Relaxed structures: Pm-3m MgAu(100) on Pnma TiSi(210)

9 cells of MgAu(100) on 2 of TiSi(210), with [001] along [1-20]; the film is strained by +2.2% and −0.2% in the plane and −1.4% along its normal. The learned potential PET-MAD placed the film on the substrate, for up to three pairs of terminations. DFT then relaxed up to 6 Å on each side of the interface, with the rest of the substrate held and the rest of the film rigid, and the same atoms of each slab alone.

The interface (36 Au, 36 Mg, 40 Si and 40 Ti atoms), relaxed in r2SCAN+rVV10:
152
Lattice="0 9.7399 0 -9.9762 0 0 0 0 38.4" pbc="T T F"
Si -9.239 1.668 7.442
Si -4.251 1.668 7.442
Si -8.221 6.538 7.441
Si -3.233 6.538 7.441
Ti -8.096 4.033 7.881
Ti -3.108 4.033 7.881
Ti -9.363 8.901 7.879
Ti -4.375 8.901 7.879
Si -5.653 3.433 8.155
Si -0.665 3.433 8.155
Si -6.817 8.303 8.153
Si -1.829 8.303 8.153
Ti -6.835 1.139 8.298
Ti -1.847 1.139 8.298
Ti -5.636 6.01 8.3
Ti -0.648 6.01 8.3
Si -9.316 4.338 10.024
Si -4.328 4.338 10.024
Si -8.144 9.208 10.023
Si -3.156 9.208 10.023
Ti -9.322 1.777 10.11
Ti -4.334 1.777 10.11
Ti -8.137 6.647 10.11
Ti -3.149 6.647 10.11
Ti -6.868 3.752 10.621
Ti -1.88 3.752 10.621
Ti -5.604 8.623 10.621
Ti -0.616 8.623 10.621
Si -6.733 1.203 10.8
Si -1.745 1.203 10.8
Si -5.738 6.073 10.801
Si -0.75 6.073 10.801
Si -8.204 2.121 12.416
Si -3.216 2.121 12.416
Si -9.254 6.991 12.416
Si -4.266 6.991 12.416
Ti -9.337 4.425 12.562
Ti -4.349 4.425 12.562
Ti -8.121 9.295 12.562
Ti -3.133 9.295 12.562
Ti -5.627 1.549 13.054
Ti -0.639 1.549 13.054
Ti -6.843 6.419 13.054
Ti -1.855 6.419 13.054
Si -6.762 3.857 13.204
Si -1.768 3.852 13.189
Si -5.706 8.725 13.193
Si -0.728 8.725 13.211
Si -8.207 4.811 14.841
Si -3.225 4.81 14.789
Si -9.251 9.675 14.831
Si -4.256 9.673 14.832
Ti -8.109 2.249 14.983
Ti -3.116 2.244 15.007
Ti -9.352 7.114 14.992
Ti -4.371 7.122 15.007
Ti -0.646 4.231 15.481
Ti -5.622 4.26 15.495
Ti -6.842 9.102 15.454
Ti -1.855 9.102 15.548
Si -5.67 1.677 15.591
Si -0.694 1.668 15.621
Si -1.81 6.537 15.578
Si -6.797 6.551 15.638
Si -9.279 2.637 17.328
Ti -3.15 4.888 17.268
Ti -9.35 0.044 17.365
Ti -4.355 0.047 17.37
Si -4.306 2.607 17.357
Ti -8.137 4.941 17.39
Si -3.175 7.447 17.367
Si -8.176 7.495 17.378
Ti -6.878 2.061 17.743
Ti -1.879 1.977 17.83
Ti -0.637 6.837 17.761
Ti -5.626 6.927 17.877
Si -0.815 4.291 18.114
Si -5.694 4.369 18.132
Si -6.788 9.298 18.055
Si -1.768 9.17 18.2
Au -9.688 1.84 19.736
Au -3.849 1.903 19.781
Au -3.685 8.372 19.841
Au -3.775 5.3 19.894
Au -9.968 8.449 19.94
Au -9.755 5.412 19.999
Au -6.87 5.335 20.089
Au -6.764 1.85 20.301
Au -6.706 8.357 20.282
Mg -1.791 3.548 20.925
Mg -1.83 0.429 21.129
Mg -1.812 6.812 21.278
Mg -5.153 3.603 21.548
Mg -8.476 0.3 21.64
Mg -5.036 0.283 21.635
Mg -8.424 3.551 21.552
Mg -5.078 6.808 21.694
Mg -8.454 6.913 21.747
Au -0.288 2.013 22.945
Au -3.293 5.103 22.948
Au -3.343 2.026 22.974
Au -0.261 5.103 22.954
Au -3.287 8.467 23.019
Au -0.304 8.527 23.027
Au -6.765 1.928 23.241
Au -6.791 5.174 23.162
Au -6.744 8.482 23.231
Mg -8.517 0.335 24.699
Mg -5.023 0.339 24.707
Mg -1.801 0.375 24.683
Mg -8.504 3.576 24.68
Mg -5.052 3.587 24.684
Mg -1.784 3.575 24.706
Mg -8.499 6.82 24.707
Mg -5.044 6.806 24.692
Mg -1.776 6.795 24.657
Au -6.774 1.955 26.308
Au -3.449 1.955 26.308
Au -0.123 1.955 26.308
Au -6.774 5.202 26.308
Au -3.449 5.202 26.308
Au -0.123 5.202 26.308
Au -6.774 8.448 26.308
Au -3.449 8.448 26.308
Au -0.123 8.448 26.308
Mg -8.438 0.333 27.883
Mg -5.112 0.333 27.883
Mg -1.787 0.333 27.883
Mg -8.438 3.58 27.883
Mg -5.112 3.58 27.883
Mg -1.787 3.58 27.883
Mg -8.438 6.827 27.883
Mg -5.112 6.827 27.883
Mg -1.787 6.827 27.883
Au -6.775 1.955 29.564
Au -3.45 1.955 29.564
Au -0.124 1.955 29.564
Au -6.775 5.202 29.564
Au -3.45 5.202 29.564
Au -0.124 5.202 29.564
Au -6.775 8.449 29.564
Au -3.45 8.449 29.564
Au -0.124 8.449 29.564
Mg -8.44 0.333 31.007
Mg -5.115 0.333 31.007
Mg -1.789 0.333 31.007
Mg -8.44 3.579 31.007
Mg -5.115 3.579 31.007
Mg -1.789 3.579 31.007
Mg -8.44 6.826 31.007
Mg -5.115 6.826 31.007
Mg -1.789 6.826 31.007

The strained slab of Pm-3m MgAu(100) alone (36 Au and 36 Mg atoms), relaxed in r2SCAN+rVV10:
72
Lattice="0 9.7399 0 -9.9762 0 0 0 0 25.6" pbc="T T F"
Au -9.887 1.94 7.322
Au -6.766 1.94 7.343
Au -3.641 1.939 7.321
Au -9.882 4.993 7.29
Au -6.766 5 7.317
Au -3.647 4.993 7.288
Au -9.875 8.627 7.287
Au -6.766 8.618 7.316
Au -3.653 8.627 7.289
Mg -1.777 6.812 8.357
Mg -1.776 0.349 8.63
Mg -1.777 3.528 8.633
Mg -8.379 6.809 8.661
Mg -5.15 6.809 8.659
Mg -8.377 0.352 8.925
Mg -5.153 0.352 8.924
Mg -8.378 3.529 8.925
Mg -5.151 3.528 8.923
Au -3.358 5.256 10.358
Au -0.196 5.256 10.357
Au -3.357 8.364 10.358
Au -0.195 8.364 10.359
Au -3.367 1.939 10.466
Au -0.185 1.938 10.466
Au -6.763 5.25 10.49
Au -6.764 8.368 10.49
Au -6.765 1.941 10.602
Mg -8.473 0.279 12.017
Mg -5.054 0.279 12.017
Mg -1.775 0.277 12
Mg -8.474 3.6 12.017
Mg -5.053 3.599 12.017
Mg -1.775 3.602 12
Mg -8.479 6.809 11.998
Mg -5.048 6.81 11.998
Mg -1.776 6.809 12.023
Au -6.762 1.939 13.634
Au -3.437 1.939 13.634
Au -0.112 1.939 13.634
Au -6.762 5.186 13.634
Au -3.437 5.186 13.634
Au -0.112 5.186 13.634
Au -6.762 8.432 13.634
Au -3.437 8.432 13.634
Au -0.112 8.432 13.634
Mg -8.426 0.317 15.21
Mg -5.1 0.317 15.21
Mg -1.775 0.317 15.21
Mg -8.426 3.564 15.21
Mg -5.1 3.564 15.21
Mg -1.775 3.564 15.21
Mg -8.426 6.811 15.21
Mg -5.1 6.811 15.21
Mg -1.775 6.811 15.21
Au -6.763 1.939 16.891
Au -3.438 1.939 16.891
Au -0.112 1.939 16.891
Au -6.763 5.186 16.891
Au -3.438 5.186 16.891
Au -0.112 5.186 16.891
Au -6.763 8.433 16.891
Au -3.438 8.433 16.891
Au -0.112 8.433 16.891
Mg -8.428 0.317 18.334
Mg -5.103 0.317 18.334
Mg -1.777 0.317 18.334
Mg -8.428 3.563 18.334
Mg -5.103 3.563 18.334
Mg -1.777 3.563 18.334
Mg -8.428 6.81 18.334
Mg -5.103 6.81 18.334
Mg -1.777 6.81 18.334

The interface (36 Au, 36 Mg, 40 Si and 40 Ti atoms), relaxed in r2SCAN+rVV10:
152
Lattice="0 9.7399 0 -9.9762 0 0 0 0 38.4" pbc="T T F"
Si -9.239 1.668 7.28
Si -4.251 1.668 7.28
Si -8.221 6.538 7.279
Si -3.233 6.538 7.279
Ti -8.096 4.033 7.719
Ti -3.108 4.033 7.719
Ti -9.363 8.901 7.717
Ti -4.375 8.901 7.717
Si -5.653 3.433 7.992
Si -0.665 3.433 7.992
Si -6.817 8.303 7.991
Si -1.829 8.303 7.991
Ti -6.835 1.139 8.136
Ti -1.847 1.139 8.136
Ti -5.636 6.01 8.138
Ti -0.648 6.01 8.138
Ti -9.322 1.777 9.948
Ti -4.334 1.777 9.948
Si -9.316 4.338 9.862
Si -4.328 4.338 9.862
Ti -8.137 6.647 9.948
Ti -3.149 6.647 9.948
Si -8.144 9.208 9.861
Si -3.156 9.208 9.861
Ti -6.868 3.752 10.459
Ti -1.88 3.752 10.459
Ti -5.604 8.623 10.459
Ti -0.616 8.623 10.459
Si -6.733 1.203 10.638
Si -1.745 1.203 10.638
Si -5.738 6.073 10.639
Si -0.75 6.073 10.639
Si -8.204 2.121 12.254
Si -3.216 2.121 12.254
Si -9.254 6.991 12.254
Si -4.266 6.991 12.254
Ti -9.337 4.425 12.4
Ti -4.349 4.425 12.4
Ti -8.121 9.295 12.4
Ti -3.133 9.295 12.4
Ti -5.627 1.549 12.891
Ti -0.639 1.549 12.891
Ti -6.843 6.419 12.891
Ti -1.855 6.419 12.891
Si -1.768 3.852 13.044
Si -5.704 8.724 13.014
Si -0.727 8.721 13.019
Si -6.763 3.856 13.051
Si -3.233 4.809 14.645
Si -9.257 9.683 14.617
Si -4.263 9.677 14.649
Si -8.22 4.806 14.694
Ti -8.1 2.247 14.834
Ti -3.123 2.252 14.847
Ti -4.384 7.116 14.843
Ti -9.362 7.122 14.851
Ti -6.851 9.114 15.247
Ti -1.855 9.114 15.296
Si -5.657 1.68 15.445
Si -0.687 1.682 15.425
Ti -5.629 4.242 15.359
Ti -0.653 4.247 15.369
Si -1.828 6.543 15.44
Si -6.829 6.548 15.472
Ti -9.296 0.055 17.078
Ti -3.174 4.899 17.139
Ti -4.324 0.047 17.164
Si -9.319 2.636 17.201
Si -3.166 7.482 17.248
Si -4.306 2.586 17.309
Ti -8.145 4.921 17.268
Si -8.184 7.456 17.369
Ti -6.898 2.024 17.578
Ti -1.846 1.98 17.601
Ti -5.567 6.926 17.595
Ti -0.644 6.901 17.594
Si -6.769 9.253 17.786
Si -1.686 9.227 17.891
Si -5.714 4.383 18.023
Si -0.834 4.377 18.074
Mg -3.031 6.166 19.875
Mg -9.53 2.772 19.966
Mg -3.084 3.024 20.012
Mg -9.7 9.217 19.983
Mg -9.55 6.003 20.133
Mg -3.08 9.463 20.131
Mg -6.456 6.052 20.221
Mg -6.348 2.924 20.306
Mg -6.211 9.394 20.259
Au -1.344 1.349 21.5
Au -1.379 7.637 21.511
Au -8.066 1.153 21.641
Au -4.625 7.627 21.592
Au -4.612 1.351 21.728
Au -1.354 4.495 21.69
Au -8.015 7.805 21.741
Au -8.07 4.454 21.793
Au -4.588 4.525 21.758
Mg -2.97 9.343 23.184
Mg -9.778 9.363 23.185
Mg -9.697 2.822 23.254
Mg -6.346 2.862 23.312
Mg -2.952 2.87 23.283
Mg -9.691 6.149 23.276
Mg -6.342 6.117 23.287
Mg -2.966 6.135 23.267
Mg -6.274 9.365 23.255
Au -8.019 1.193 24.821
Au -4.642 1.235 24.836
Au -8.03 4.487 24.846
Au -8.007 7.782 24.829
Au -4.651 7.755 24.835
Au -1.353 1.221 24.859
Au -4.655 4.497 24.861
Au -1.33 4.495 24.887
Au -1.357 7.755 24.862
Mg -9.659 2.868 26.447
Mg -6.333 2.868 26.447
Mg -3.008 2.868 26.447
Mg -9.659 6.115 26.447
Mg -6.333 6.115 26.447
Mg -3.008 6.115 26.447
Mg -9.659 9.361 26.447
Mg -6.333 9.361 26.447
Mg -3.008 9.361 26.447
Au -7.996 1.246 28.027
Au -4.67 1.246 28.027
Au -1.345 1.246 28.027
Au -7.996 4.493 28.027
Au -4.67 4.493 28.027
Au -1.345 4.493 28.027
Au -7.996 7.739 28.027
Au -4.67 7.739 28.027
Au -1.345 7.739 28.027
Mg -9.661 2.867 29.722
Mg -6.336 2.867 29.722
Mg -3.011 2.867 29.722
Mg -9.661 6.113 29.722
Mg -6.336 6.113 29.722
Mg -3.011 6.113 29.722
Mg -9.661 9.36 29.722
Mg -6.336 9.36 29.722
Mg -3.011 9.36 29.722
Au -7.999 1.242 31.154
Au -4.673 1.242 31.154
Au -1.348 1.242 31.154
Au -7.999 4.489 31.154
Au -4.673 4.489 31.154
Au -1.348 4.489 31.154
Au -7.999 7.736 31.154
Au -4.673 7.736 31.154
Au -1.348 7.736 31.154

The strained slab of Pm-3m MgAu(100) alone (36 Au and 36 Mg atoms), relaxed in r2SCAN+rVV10:
72
Lattice="0 9.7399 0 -9.9762 0 0 0 0 25.6" pbc="T T F"
Mg -9.656 2.87 7.312
Mg -6.331 2.87 7.312
Mg -3.005 2.87 7.312
Mg -9.656 6.117 7.312
Mg -6.331 6.117 7.312
Mg -3.005 6.117 7.312
Mg -9.656 9.363 7.312
Mg -6.331 9.363 7.312
Mg -3.005 9.363 7.312
Au -7.993 1.247 8.744
Au -4.668 1.247 8.744
Au -1.342 1.247 8.744
Au -7.993 4.493 8.744
Au -4.668 4.493 8.744
Au -1.342 4.493 8.744
Au -7.993 7.74 8.744
Au -4.668 7.74 8.744
Au -1.342 7.74 8.744
Mg -9.656 2.87 10.405
Mg -6.33 2.87 10.405
Mg -3.005 2.87 10.405
Mg -9.656 6.117 10.405
Mg -6.33 6.117 10.405
Mg -3.005 6.117 10.405
Mg -9.656 9.363 10.405
Mg -6.33 9.363 10.405
Mg -3.005 9.363 10.405
Au -7.993 1.246 11.989
Au -4.667 1.246 11.989
Au -1.342 1.246 11.989
Au -7.993 4.492 11.989
Au -4.667 4.492 11.989
Au -1.342 4.492 11.989
Au -7.993 7.739 11.989
Au -4.667 7.739 11.989
Au -1.342 7.739 11.989
Mg -9.655 2.869 13.604
Mg -6.33 2.869 13.604
Mg -3.004 2.869 13.604
Mg -9.655 6.115 13.604
Mg -6.33 6.115 13.604
Mg -3.004 6.115 13.604
Mg -9.655 9.362 13.604
Mg -6.33 9.362 13.604
Mg -3.004 9.362 13.604
Au -7.992 1.247 15.183
Au -4.667 1.247 15.183
Au -1.341 1.247 15.183
Au -7.992 4.493 15.183
Au -4.667 4.493 15.183
Au -1.341 4.493 15.183
Au -7.992 7.74 15.183
Au -4.667 7.74 15.183
Au -1.341 7.74 15.183
Mg -9.658 2.867 16.879
Mg -6.332 2.867 16.879
Mg -3.007 2.867 16.879
Mg -9.658 6.114 16.879
Mg -6.332 6.114 16.879
Mg -3.007 6.114 16.879
Mg -9.658 9.361 16.879
Mg -6.332 9.361 16.879
Mg -3.007 9.361 16.879
Au -7.995 1.243 18.31
Au -4.67 1.243 18.31
Au -1.344 1.243 18.31
Au -7.995 4.49 18.31
Au -4.67 4.49 18.31
Au -1.344 4.49 18.31
Au -7.995 7.737 18.31
Au -4.67 7.737 18.31
Au -1.344 7.737 18.31
